Relaxed structures: Rh3Ni on amorphous ZrO2

The learned potential PET-MAD made the oxide and the electrode by melting and quenching. DFT then relaxed the atoms toward forces of 0.1 eV/Å.

A periodic stack of oxide and electrode (Ni23O84Rh70Zr42), relaxed in r2SCAN:
219
Lattice="10.5 0 0 0 10.5 0 0 0 26.1941" pbc="T T T"
Zr 5.076 0.983 0.005
Zr 9.8 0.1 0.195
Zr 2.132 7.958 0.166
O 0.183 8.653 0.236
Zr 2.183 2.646 0.407
Zr 9.761 6.704 0.534
Zr 7.914 3.297 0.653
O 3.497 4.193 0.801
O 1.026 0.918 0.999
O 3.798 6.727 1.087
O 1.192 6.392 1.159
O 5.878 9.875 1.161
O 8.718 5.171 1.345
O 6.327 7.351 1.373
O 3.062 9.216 1.406
O 3.58 1.447 1.541
O 6.401 1.916 1.74
O 6.208 4.541 1.687
O 1.187 3.673 1.873
O 8.817 10.233 1.912
Zr 2.571 5.307 2.267
O 9.011 7.482 2.322
O 8.868 2.865 2.433
Zr 4.652 8.242 2.421
Zr 2.194 0.282 2.578
Zr 7.367 6.138 2.704
Zr 7.131 0.254 2.797
Zr 5.87 3.159 3.327
O 3.134 7.078 3.542
O 0.887 9.249 3.492
Zr 10.387 3.282 3.599
O 4.153 4.453 3.567
O 5.8 9.512 3.68
O 5.662 6.971 3.778
O 1.574 1.774 3.919
O 3.355 9.817 3.944
Zr 9.564 8.494 3.959
O 1.631 4.715 4.088
O 6.921 4.641 4.237
O 7.083 1.709 4.267
O 4.521 1.835 4.264
O 8.14 9.776 4.523
O 8.082 7.053 4.608
Zr 3.033 3.131 4.848
O 9.649 4.811 4.917
O 9.765 1.928 5.028
Zr 2.195 8.295 4.986
Zr 4.428 6.087 5.237
Zr 6.51 8.388 5.325
O 0.256 7.496 5.407
Zr 4.232 0.139 5.643
O 4.385 8.381 5.751
Zr 8.087 1.125 5.986
Zr 7.903 5.228 5.982
Zr 0.822 5.43 6.036
O 2.58 6.482 6.041
O 1.27 3.378 6.07
O 4.247 4.249 6.078
Zr 0.866 1.212 6.218
O 2.012 9.901 6.209
O 3.05 1.632 6.314
O 6.186 6.481 6.324
O 6.231 10.358 6.288
O 9.736 10.421 6.416
O 7.828 3.201 6.566
Ni 10.316 7.641 7.41
Rh 7.796 7.619 7.589
Ni 9.179 3.347 8.019
Rh 4.089 3.652 8.011
Ni 6.652 3.325 8.062
Rh 1.345 3.439 8.084
Ni 6.51 9.791 8.154
Rh 1.5 9.609 8.254
Rh 9.237 9.713 8.255
Ni 4.009 9.584 8.457
Rh 0.036 5.58 8.724
Rh 7.879 5.455 8.93
Ni 2.702 5.632 8.939
Ni 2.757 1.203 8.956
Rh 5.213 1.244 8.961
Rh 0.144 1.272 8.976
Rh 7.919 1.314 9.041
Ni 5.255 5.647 8.958
Rh 1.397 7.588 9.839
Rh 6.54 7.592 9.834
Rh 9.246 7.562 9.789
Ni 3.985 7.614 9.892
Rh 2.72 3.384 10.149
Rh 5.415 3.439 10.158
Ni 7.951 3.417 10.23
Rh 10.4 3.446 10.186
Rh 7.904 9.759 10.525
Rh 5.306 9.734 10.555
Rh 0.054 9.756 10.592
Rh 2.715 9.755 10.582
Rh 1.35 5.425 11.21
Rh 4.015 5.435 11.171
Rh 6.673 5.416 11.294
Ni 9.253 5.452 11.269
Rh 1.345 1.519 11.461
Rh 4.007 1.516 11.515
Rh 6.661 1.492 11.514
Ni 9.259 1.464 11.494
Rh 0.063 7.537 12.237
Rh 7.97 7.576 12.235
Rh 2.679 7.577 12.255
Rh 5.355 7.583 12.259
Rh 7.984 3.584 12.649
Rh 2.704 3.638 12.677
Rh 5.348 3.612 12.715
Rh 0.077 3.661 12.683
Rh 5.306 10.24 13.04
Rh 7.954 10.216 13.027
Rh 2.696 10.274 13.039
Rh 0.113 10.231 13.078
Ni 1.392 5.725 13.739
Ni 9.302 5.736 13.716
Rh 4.049 5.77 13.719
Ni 6.671 5.806 13.745
Ni 1.376 1.879 14.046
Rh 9.322 1.792 14.083
Rh 3.975 1.843 14.248
Rh 6.669 1.817 14.241
Ni 1.404 8.363 14.379
Rh 9.301 8.356 14.397
Rh 3.985 8.39 14.483
Rh 6.66 8.393 14.491
Ni 2.713 3.922 15.095
Ni 5.338 4.039 15.077
Rh 7.976 3.989 15.084
Rh 0.118 3.795 15.218
Rh 2.345 0.13 15.523
Rh 5.347 0.028 15.618
Rh 8.14 0.025 15.603
Rh 2.696 6.399 15.814
Rh 0.114 6.486 15.815
Rh 5.332 6.474 15.921
Rh 7.96 6.535 15.871
Rh 0.151 1.423 16.312
Rh 0.116 9.001 16.616
Rh 5.325 2.317 16.779
Rh 2.549 2.283 16.929
Rh 2.79 8.683 16.904
Rh 8.213 2.31 16.978
Ni 9.27 4.624 17.139
Rh 4.012 4.495 17.18
Rh 6.681 4.458 17.215
Rh 1.374 4.551 17.234
Ni 7.985 8.74 17.151
Rh 5.449 8.7 17.255
Rh 4.03 0.295 17.83
Rh 6.706 0.418 17.884
Ni 1.442 0.127 17.969
Rh 9.325 6.931 18.028
Rh 9.3 0.234 18.053
Ni 4.076 6.809 18.073
Rh 1.417 6.997 18.051
Rh 6.769 6.762 18.182
O 2.578 0.289 19.47
Zr 2.263 2.398 19.639
O 10.496 6.547 19.673
O 3.077 7.189 19.678
O 7.02 1.161 19.766
O 8.765 4.037 20.14
O 2.151 4.443 20.093
O 0.34 2.547 20.171
O 6.814 6.919 20.23
Zr 8.755 2.006 20.422
O 5.117 4.741 20.439
Zr 3.192 9.091 20.475
O 5.138 9.752 20.499
Zr 0.174 4.703 20.722
Zr 7.065 4.968 20.887
O 3.682 2.138 21.121
Zr 3.549 5.663 21.069
O 8.52 9.017 21.153
O 1.206 9.167 21.162
Zr 5.59 1.233 21.278
Zr 10.139 7.826 21.272
Zr 6.513 8.498 21.431
O 6.952 2.874 21.612
O 9.029 6.106 21.951
O 1.277 6.358 21.954
O 4.474 7.469 22
O 9.215 1.254 22.277
O 6.714 10.418 22.413
O 3.324 9.749 22.459
O 0.326 3.983 22.57
O 3.061 4.571 22.723
O 6.613 5.287 22.814
O 1.576 1.527 22.922
Zr 1.349 10.03 23.11
O 5.143 1.922 23.182
O 10.178 8.649 23.18
Zr 3.264 2.629 23.329
O 7.272 8.058 23.341
Zr 8.544 9.946 23.259
Zr 1.399 5.413 23.742
Zr 6.49 3.384 23.778
O 8.559 3.654 23.798
Zr 10.178 2.473 23.864
Zr 8.209 6.061 23.9
Zr 4.028 8.312 23.862
O 10.316 0.372 24.37
O 4.697 4.096 24.611
O 2.686 6.764 24.669
O 2.323 9.223 24.717
O 1.485 3.462 24.8
O 10.178 5.857 24.799
O 5.103 9.744 24.918
O 5.33 7.127 25.021
O 3.429 1.662 25.194
O 8.038 9.999 25.275
O 7.071 4.827 25.406
O 6.572 2.169 25.5
O 8.213 7.288 25.583
Zr 6.624 8.555 25.803
O 9.412 2.204 25.932
Zr 5.099 5.337 26.113

A periodic stack of oxide and electrode (Ni23O84Rh70Zr42), relaxed in r2SCAN:
219
Lattice="10.5 0 0 0 10.5 0 0 0 26.238" pbc="T T T"
Zr 6.293 8.49 0.124
Zr 3.753 0.079 0.323
Zr 7.65 1.82 0.41
Zr 3.372 3.473 0.668
O 10.416 5.307 0.767
O 6.802 10.479 0.88
O 7.091 3.769 1.035
O 1.527 2.615 1.117
O 5.566 6.648 1.218
Zr 9.521 6.958 1.17
O 4.511 8.931 1.234
O 1.954 10.369 1.314
O 9.462 2.742 1.396
O 1.892 7.596 1.648
O 7.763 8.267 1.646
O 4.387 1.664 1.679
O 10.094 0.031 1.942
O 3.5 4.926 2.091
Zr 3.799 7.195 2.235
Zr 8.111 9.996 2.543
O 7.533 1.6 2.571
O 8.415 5.691 2.561
Zr 0.541 1.904 2.713
Zr 8.065 3.662 2.92
Zr 1.196 9.017 2.866
O 9.902 7.869 3.119
Zr 5.485 1.349 3.448
O 3.174 8.744 3.536
O 6.361 10.038 3.698
O 2.149 2.943 3.752
O 6.136 3.296 3.817
O 9.86 3.064 3.964
O 4.71 6.296 4.033
O 1.121 0.458 4.094
Zr 3.167 4.71 4.113
O 1.954 6.222 4.101
Zr 8.689 6.635 4.32
O 8.891 10.324 4.52
O 3.866 0.8 4.648
O 8.08 4.605 4.872
O 7.27 7.766 5.089
O 1.054 8.626 5.209
Zr 3.275 9.436 5.399
O 6.302 1.355 5.632
Zr 2.494 2.064 5.609
O 4.146 3.523 5.616
Zr 7.169 9.958 5.693
O 9.942 6.058 5.79
Zr 5.434 6.975 5.781
Zr 6.387 3.521 5.906
Zr 9.914 3.853 5.911
Zr 0.011 10.373 5.894
O 1.576 4.446 5.962
Zr 1.403 6.681 6.024
O 5.217 9.109 6.04
O 3.405 7.284 6.13
O 0.405 1.988 6.31
O 2.09 0.137 6.513
O 6.088 5.356 6.588
O 8.303 2.959 6.844
O 8.858 9.571 6.912
Ni 5.483 1.124 7.46
Rh 3.78 3.091 7.733
Ni 1.872 4.67 7.88
Ni 4.716 9.291 7.914
Ni 2.172 9.428 7.994
Ni 1.257 2.288 8.171
Rh 3.221 6.98 8.226
Rh 7.72 1.52 8.367
Rh 7.193 9.459 8.447
Rh 10.244 6.191 8.458
Rh 10.092 9.113 8.529
Rh 8.503 4.011 8.661
Ni 3.458 0.889 8.832
Ni 5.949 3.146 8.959
Rh 5.781 7.167 9.091
Rh 4.503 4.958 9.685
Rh 8.306 7.484 9.653
Rh 9.853 1.719 9.79
Rh 0.274 4.006 9.833
Rh 1.513 8.041 9.819
Rh 1.322 0.292 9.858
Rh 5.691 0.68 9.881
Ni 2.136 5.607 10.017
Rh 2.693 3.006 10.053
Rh 3.883 9.134 10.14
Rh 7.1 5.277 10.165
Ni 8.217 0.012 10.405
Rh 7.471 2.559 10.762
Rh 10.319 6.329 10.967
Rh 6.392 8.848 11
Rh 9.963 8.999 11.151
Ni 5.053 2.83 11.44
Rh 4.572 6.959 11.443
Rh 3.493 0.943 11.477
Rh 8.968 4.226 11.912
Rh 1.056 1.825 12.028
Rh 1.899 9.445 11.953
Rh 3.322 4.553 12.06
Ni 9.12 1.307 12.187
Ni 5.897 4.968 12.191
Rh 8.036 6.605 12.235
Rh 2.091 6.881 12.157
Rh 6.637 0.62 12.341
Ni 0.902 4.407 12.274
Rh 4.353 9.403 12.902
Rh 8.193 9.214 12.994
Rh 7.15 2.99 13.34
Rh 10.267 7.591 13.332
Rh 6.129 7.682 13.387
Rh 0.027 10.216 13.612
Ni 4.799 1.254 13.687
Ni 10.014 2.868 13.788
Rh 2.447 0.547 13.968
Rh 4.711 3.655 13.964
Rh 4.07 6.271 13.983
Rh 2.123 3.098 14.06
Rh 9.448 5.327 14.255
Rh 2.075 8.444 14.3
Rh 6.83 5.42 14.443
Rh 1.591 5.732 14.395
Rh 8.385 0.912 14.522
Ni 6.316 9.916 14.633
Rh 8.169 7.621 15.212
Rh 0.429 1.341 15.633
Ni 6.288 1.642 15.594
Rh 4.014 9.775 15.595
Rh 8.306 3.411 15.651
Ni 0.551 3.982 15.725
Rh 5.528 7.523 15.847
Rh 3.826 1.944 15.852
Rh 0.291 7.313 15.926
Rh 3.107 4.527 16.105
Rh 9.592 9.642 16.054
Rh 5.703 3.951 16.317
Rh 2.996 7.188 16.32
Rh 1.62 9.487 16.599
Rh 7.052 9.421 16.932
Rh 7.2 5.837 16.996
Rh 9.657 5.277 17.114
Rh 8.301 1.147 17.175
Ni 1.839 2.541 17.166
Ni 9.998 2.876 17.531
Rh 8.982 7.711 17.71
Rh 4.734 5.983 17.756
Rh 5.765 1.126 17.935
Rh 4.576 8.73 17.867
Rh 3.119 0.58 17.976
Rh 4.088 3.175 18.099
Rh 0.198 0.566 18.151
Rh 7.546 3.383 18.189
Ni 6.639 7.582 18.653
Ni 8.194 5.621 19.143
Ni 2.024 2.16 19.416
O 2.032 6.411 19.351
O 3.529 9.583 19.524
Zr 7.49 0.258 19.849
O 4.616 3.943 19.894
O 9.389 6.945 19.887
O 1.184 3.738 20.049
O 7.062 8.805 20.04
O 9.682 0.297 20.082
O 7.96 2.418 20.055
Zr 0.414 5.652 20.206
O 5.656 1.145 20.255
Zr 3.157 7.687 20.311
Zr 9.973 2.539 20.447
Zr 6.404 3.599 20.811
Zr 3.879 0.505 21.011
O 2.793 2.176 21.199
Zr 3.103 4.279 21.262
O 4.14 6.273 21.31
Zr 7.865 7.342 21.278
O 9.515 4.322 21.367
O 6.974 5.43 21.491
O 1.595 8.438 21.451
Zr 0.133 9.986 21.739
O 1.55 5.611 21.889
O 9.269 8.593 22.085
O 4.161 9.208 22.15
O 7.479 0.201 22.295
O 10.096 1.623 22.267
O 4.93 4.044 22.4
O 2.002 0.129 22.489
O 6.292 7.892 22.502
O 7.314 2.844 22.638
O 4.638 1.193 22.933
Zr 5.374 6.21 23.102
O 8.63 6.498 23.13
O 2.588 3.711 23.238
Zr 8.579 4.487 23.245
Zr 5.933 9.808 23.321
Zr 2.52 8.682 23.467
Zr 8.633 1.18 23.745
Zr 2.364 1.746 23.695
O 3.412 6.843 23.758
O 10.135 10.038 23.853
Zr 5.466 2.864 24.022
Zr 1.719 5.578 23.97
O 0.895 7.514 23.989
O 6.684 4.785 24.153
O 10.407 4.757 24.203
Zr 9.253 8.075 24.238
O 7.505 9.122 24.611
O 6.689 1.454 24.799
O 0.827 1.806 24.929
O 8.775 3.044 24.889
O 5.689 6.998 24.967
O 2.282 10 25.036
O 4.921 9.677 25.059
O 3.686 1.886 25.296
O 4.897 4.08 25.673
O 2.102 4.482 25.686
O 9.059 0.702 25.776
O 8.18 6.653 25.872
Zr 0.1 3.607 26.011
Zr 0.409 10.408 26.023
O 10.147 8.52 26.146
Zr 6.48 5.415 26.167

A periodic stack of oxide and electrode (Ni23O84Rh70Zr42), relaxed in r2SCAN:
219
Lattice="10.5 0 0 0 10.5 0 0 0 26.3417" pbc="T T T"
O 4.169 3.037 0.178
Zr 1.678 5.546 0.211
Zr 8.126 2.365 0.279
O 9.372 4.123 0.29
O 0.864 0.714 0.49
Zr 2.253 2.259 0.729
O 5.078 6.515 0.663
O 8.781 0.491 0.821
O 6.233 1.53 0.813
O 6.98 4.201 1.112
O 2.637 7.094 1.185
O 6.905 8.96 1.249
O 8.233 6.626 1.278
O 2.114 4.114 1.689
O 0.254 6.075 1.692
Zr 5.321 3.314 1.829
O 3.668 1.078 1.897
O 9.586 8.876 1.988
Zr 5.558 10.442 2.063
Zr 9.091 4.884 2.178
O 4.348 8.755 2.248
Zr 10.193 0.466 2.299
O 8.902 2.487 2.378
Zr 4.24 6.684 2.72
O 1.259 1.878 2.772
Zr 7.732 8.038 2.904
O 4.383 4.608 3.014
Zr 0.668 7.636 2.964
O 1.335 9.642 2.954
O 6.332 6.605 3.116
O 5.778 2.013 3.267
Zr 2.69 0.587 3.641
O 2.259 6.342 3.578
O 6.931 9.892 3.556
Zr 1.877 4.015 3.742
O 10.358 4.144 3.732
O 9.354 6.913 3.778
O 7.683 4.4 4.012
O 9.526 0.58 4.264
O 3.139 2.542 4.406
Zr 8.771 2.676 4.414
O 4.446 0.206 4.694
O 4.503 6.748 4.832
Zr 6.499 5.846 5.05
O 7.442 7.903 5.102
Zr 5.108 2.465 5.161
O 0.785 7.755 5.183
O 7.171 1.637 5.492
Zr 7.145 10.076 5.55
O 1.918 0.09 5.567
Zr 2.603 6.751 5.627
O 2.075 4.811 5.682
O 10.192 2.396 5.888
Zr 9.357 7.407 5.894
O 5.54 4.297 5.971
Zr 0.066 0.445 6.187
O 8.203 5.798 6.431
O 9.034 9.478 6.352
Zr 3.714 10.261 6.692
O 3.261 8.264 6.806
O 5.714 9.686 6.847
O 4.288 1.765 6.873
Ni 1.697 4.853 7.506
Rh 0.471 2.742 7.722
Ni 5.327 5.009 7.755
Ni 3.141 2.765 7.929
Rh 9.694 5.239 7.963
Rh 7.263 6.716 8.095
Ni 3.995 7.121 8.123
Rh 8.528 9.142 8.492
Ni 5.943 8.98 8.576
Rh 1.981 0.753 8.705
Rh 9.854 0.723 8.923
Ni 0.57 9.079 9.098
Rh 1.616 6.808 9.193
Rh 5.36 2.933 9.317
Rh 3.353 4.843 9.32
Rh 7.245 0.985 9.36
Rh 9.013 3.021 9.414
Ni 7.191 4.648 9.402
Rh 3.073 8.983 9.377
Rh 4.747 0.484 9.698
Rh 0.83 4.22 9.731
Rh 9.564 7.088 9.667
Rh 5.393 6.302 9.87
Rh 7.24 7.992 10.409
Rh 2.932 2.431 10.46
Rh 0.905 0.78 11.02
Ni 4.81 8.647 11.024
Rh 9.157 4.865 11.158
Rh 9.426 9.4 11.151
Ni 8.853 1.268 11.262
Rh 7.119 3.032 11.276
Rh 3.25 6.67 11.364
Rh 4.642 4.28 11.487
Rh 1.483 8.762 11.487
Ni 3.2 10.47 11.506
Rh 0.651 6.385 11.581
Rh 6.719 10.292 11.552
Ni 10.4 2.868 11.906
Rh 6.878 5.595 11.947
Rh 1.928 4.223 12.033
Rh 4.934 1.724 12.107
Ni 8.814 7.162 12.172
Rh 6.336 8.02 12.83
Rh 2.285 1.831 13.088
Rh 10.308 0.51 13.342
Rh 7.609 1.472 13.411
Ni 8.536 3.772 13.363
Rh 4.799 10.015 13.407
Rh 4.835 6.014 13.515
Ni 3.449 8.071 13.503
Rh 6.063 3.592 13.616
Rh 0.13 8.155 13.581
Rh 8.303 9.38 13.647
Ni 10.079 5.643 13.75
Rh 2.113 6.084 13.728
Ni 2.064 9.896 13.662
Ni 3.57 3.922 13.786
Rh 0.413 3.282 14.257
Rh 7.763 6.5 14.354
Rh 4.476 1.776 14.704
Rh 6.526 0.014 15.191
Rh 5.315 7.797 15.312
Rh 1.354 0.972 15.433
Rh 9.187 1.57 15.463
Rh 1.685 7.923 15.586
Rh 8.945 4.465 15.741
Rh 6.231 4.996 15.705
Rh 10.057 9.553 15.727
Ni 6.79 2.503 15.834
Ni 2.672 3.181 15.754
Rh 3.619 5.618 15.837
Ni 9.8 7.072 15.81
Rh 3.552 9.912 15.795
Rh 1.015 5.315 15.931
Ni 7.734 8.528 15.929
Rh 0.511 3.002 16.975
Rh 5.162 1.03 17.109
Rh 4.678 3.557 17.232
Rh 7.825 6.435 17.166
Rh 3.43 7.839 17.402
Rh 7.957 0.108 17.476
Rh 5.8 9.002 17.495
Ni 1.624 9.574 17.48
Rh 2.543 1.499 17.617
Ni 10.422 0.678 17.655
Rh 8.714 2.515 17.735
Rh 5.342 6.288 17.764
Rh 2.383 4.511 17.922
Rh 1.041 7.111 18.029
Rh 9.257 8.392 17.965
Rh 6.952 4.213 18.074
Rh 9.783 5.066 18.128
Rh 3.733 10.014 18.742
Zr 6.081 1.446 19.465
O 7.634 2.81 19.492
O 7.436 10.417 19.621
O 5.596 6.687 19.744
O 3.064 4.835 19.852
O 8.138 8.031 19.978
O 1.291 7.177 20.122
Zr 5.043 4.766 20.255
O 9.568 5.363 20.254
Zr 5.964 8.585 20.34
O 4.97 0.011 20.527
O 4.909 2.729 20.545
Zr 1.236 5.158 20.634
O 0.558 10.182 20.605
O 0.421 3.219 20.666
Zr 9.06 9.794 20.836
Zr 2.209 8.894 20.884
Zr 8.877 3.421 20.952
O 7.129 4.787 21.376
O 4.086 8.091 21.448
O 9.247 1.39 21.454
Zr 8.325 6.596 21.487
Zr 0.974 1.477 21.836
O 2.648 0.13 21.993
Zr 4.346 1.352 22.121
O 2.718 2.602 22.073
O 9.553 8.197 22.145
O 6.595 1.986 22.222
O 6.644 7.632 22.168
O 7.628 10.005 22.328
O 4.74 5.167 22.373
O 2.059 5.382 22.453
O 1.849 7.963 22.779
O 8.527 3.378 22.991
O 9.545 5.792 22.971
Zr 3.655 6.809 23.059
Zr 6.359 3.844 23.203
O 0.677 3.2 23.307
O 0.17 0.464 23.411
Zr 8.215 1.262 23.412
O 5.131 0.139 23.655
Zr 0.142 7.427 23.705
O 4.532 2.857 23.767
Zr 2.603 3.813 23.78
Zr 6.455 8.989 23.772
O 4.813 7.808 24.425
Zr 9.855 4.123 24.488
O 7.154 4.995 24.634
O 6.821 2.338 24.813
O 3.034 5.698 24.825
O 7.652 10.293 24.872
O 9.337 2.143 25.039
Zr 1.265 10.427 25.024
O 7.473 7.745 25.141
O 10.196 8.836 25.128
O 2.803 1.292 25.164
O 0.247 5.976 25.164
O 2.357 8.821 25.345
Zr 5.011 1.393 25.377
O 1.508 3.651 25.608
Zr 6.861 6.085 26.26
Zr 3.96 8.258 26.337
Zr 8.537 9.114 26.327
O 4.874 10.048 26.329

A periodic stack of oxide and electrode (Ni23O84Rh70Zr42), relaxed in r2SCAN:
219
Lattice="10.5 0 0 0 10.5 0 0 0 26.3622" pbc="T T T"
O 4.819 2.51 0.029
Zr 7.277 5.656 0.278
Zr 9.171 8.961 0.289
Zr 3.865 7.354 0.362
O 2.88 0.435 0.468
O 5.126 9.014 0.501
Zr 10.197 4.008 0.635
O 8.774 2.302 0.736
O 1.463 2.7 0.864
O 2.131 8.208 0.915
Zr 6.707 2.295 1.128
O 1.105 5.275 1.065
O 5.458 6.284 1.091
O 7.687 7.7 1.081
O 0.277 10.431 1.11
O 10.133 7.809 1.677
O 5.573 0.778 1.775
O 6.597 4.229 1.762
O 8.202 10.157 1.756
O 3.57 3.919 1.941
O 8.781 5.288 1.916
Zr 2.178 9.864 2.137
Zr 6.313 9.382 2.214
Zr 1.28 6.724 2.424
Zr 9.635 1.161 2.465
O 3.467 6.831 2.525
O 10.184 3.194 2.704
Zr 4.858 5.21 2.768
Zr 1.938 3.083 3.04
Zr 8.622 7.176 3.007
O 4.076 9.6 3.148
O 1.339 0.996 3.236
O 7.728 2.041 3.153
Zr 8.054 4.075 3.514
O 6.559 7.779 3.47
O 1.706 8.523 3.576
O 1.863 4.977 3.728
O 10.422 6.58 3.984
O 6.005 4.054 4.071
O 6.541 10.327 4.201
O 3.573 2.367 4.261
O 9.576 0.733 4.436
Zr 3.502 7.754 4.542
O 8.838 8.58 4.464
O 8.015 5.8 4.558
Zr 4.511 0.567 4.656
O 4.318 5.814 4.706
O 1.001 2.954 5.157
Zr 7.828 1.344 5.319
Zr 0.974 0.825 5.447
O 8.481 3.359 5.509
Zr 6.951 8.558 5.465
O 2.825 10.341 5.501
O 4.954 8.589 5.611
O 5.821 1.962 5.651
Zr 4.831 3.858 5.729
Zr 1.376 4.929 5.716
Zr 10.25 7.762 5.743
O 1.937 7.109 5.79
O 0.205 9.624 6.255
O 10.268 5.803 6.601
O 7.371 10.252 6.583
O 3.052 4.41 6.672
Zr 8.197 5.225 6.719
O 8.271 7.412 6.725
O 6.197 4.823 6.8
Rh 10.22 2.793 6.934
Ni 5.628 0.809 7.179
Ni 2.537 7.716 7.501
Rh 3.322 10.184 7.58
Rh 1.541 1.451 8.235
Rh 3.844 5.75 8.215
Rh 0.837 9.469 8.214
Ni 7.593 9.987 8.446
Rh 9.451 0.999 8.63
Rh 4.072 2.11 8.578
Rh 2.062 3.968 8.592
Ni 5.947 4.157 8.583
Ni 8.546 3.404 8.792
Rh 10.167 5.343 8.786
Rh 9.092 7.868 8.771
Rh 6.737 1.83 9.157
Rh 3.991 8.017 9.434
Rh 5.182 10.328 9.397
Rh 7.705 5.699 9.558
Rh 1.784 6.62 9.591
Ni 0.202 2.878 9.741
Rh 6.635 8.211 9.897
Ni 5.405 6.055 10.017
Rh 2.596 10.133 10.072
Rh 4.069 4.129 10.498
Rh 0.438 8.596 10.485
Ni 2.366 2.08 10.607
Rh 8.643 9.784 10.635
Ni 0.361 0.56 10.76
Rh 8.629 1.853 10.852
Rh 4.9 1.815 10.998
Ni 6.692 3.816 10.973
Rh 9.275 4.433 11.095
Rh 1.568 4.504 11.118
Rh 8.926 7.117 11.353
Rh 3.491 6.613 11.588
Rh 4.971 9.088 11.739
Ni 6.793 0.584 12.098
Rh 0.898 6.771 12.149
Rh 6.307 6.878 12.075
Ni 2.48 8.778 12.257
Rh 0.342 2.545 12.393
Rh 3.125 2.915 12.78
Rh 7.704 8.95 12.803
Rh 1.821 0.52 12.861
Ni 0.082 9.062 12.891
Ni 9.359 0.531 12.957
Ni 8.279 2.773 12.999
Rh 4.905 4.965 12.988
Rh 4.417 0.597 13.135
Rh 7.576 5.075 13.227
Rh 5.851 2.651 13.284
Rh 10.251 4.762 13.421
Ni 2.4 5.293 13.538
Ni 9.545 7.048 13.933
Rh 4.47 7.46 13.863
Rh 1.662 7.759 14.406
Ni 5.787 9.502 14.475
Ni 3.315 9.572 14.541
Rh 7.514 0.773 14.61
Ni 1.47 3.388 14.678
Rh 7.131 7.357 14.7
Rh 9.775 2.33 14.838
Ni 2.771 1.379 15.048
Rh 9.049 9.194 14.979
Rh 3.913 3.636 15.12
Rh 0.873 10.251 15.217
Rh 7.187 3.197 15.438
Rh 8.771 5.159 15.544
Rh 5.172 1.276 15.63
Rh 5.748 5.406 15.592
Rh 0.735 5.726 15.578
Rh 3.259 6.221 15.753
Rh 5.159 7.89 16.406
Rh 0.941 2.094 16.738
Rh 0.323 8.106 16.731
Rh 2.807 8.8 16.701
Rh 9.283 0.642 16.751
Rh 7.165 9.581 16.783
Rh 8.482 7.241 16.884
Rh 9.148 3.15 17.239
Ni 5.314 3.421 17.2
Rh 2.238 4.295 17.152
Rh 6.965 1.562 17.474
Rh 3.339 1.911 17.459
Rh 4.788 10.246 17.623
Rh 7.286 4.996 17.684
Rh 10.348 5.31 17.868
Rh 4.609 5.688 17.934
Ni 2.161 6.732 17.903
Rh 1.198 10.379 17.863
Rh 6.617 7.628 18.411
Rh 9.135 9.133 18.456
O 4.512 9.136 19.574
O 7.842 5.01 19.662
O 2.07 7.324 19.723
O 0.228 9.86 19.693
O 2.978 2.391 19.782
Zr 2.409 4.272 19.925
O 0.426 4.666 19.911
Zr 3.601 0.495 19.997
O 4.083 5.518 20.004
O 6.072 7.313 20.388
O 7.93 0.223 20.542
Zr 6.111 5.263 20.637
Zr 3.901 7.509 20.697
Zr 6.419 9.351 20.655
O 8.771 2.689 20.864
O 5.378 0.687 21.024
Zr 9.909 0.811 21.022
Zr 9.267 4.761 21.039
Zr 0.746 8.187 20.969
O 2.505 9.825 21.308
O 5.737 3.474 21.416
Zr 7.005 1.921 21.566
O 0.804 1.93 21.892
O 10.078 6.727 21.888
O 2.386 4.458 22.08
O 7.513 5.31 22.249
O 4.844 8.727 22.154
O 10.339 9.595 22.166
O 2.37 7.5 22.375
O 4.927 6.071 22.479
O 7.377 8.73 22.469
O 8.623 0.946 22.951
O 9.839 4.239 22.974
Zr 1.155 3.309 23.246
Zr 3.083 9.344 23.262
O 6.898 2.584 23.471
Zr 8.926 9.49 23.604
Zr 6.201 4.494 23.676
Zr 3.251 5.843 23.674
Zr 5.987 8.201 23.93
Zr 10.051 6.099 23.972
O 4.3 4.169 24.231
O 1.3 5.326 24.298
O 4.769 10.1 24.264
O 1.741 10.247 24.375
O 3.876 7.726 24.552
O 2.324 2.438 24.735
Zr 8.333 2.003 24.839
O 6.475 6.339 24.804
O 9.909 8.021 24.753
O 7.473 8.976 25.04
O 10.329 2.733 25.098
O 9.528 0.182 25.275
O 7.176 3.846 25.563
Zr 1.059 1.009 25.744
O 9.235 5.428 25.702
O 6.838 1.055 25.81
O 3.286 5.642 25.878
Zr 4.795 0.443 26.084
Zr 3.223 3.634 26.189
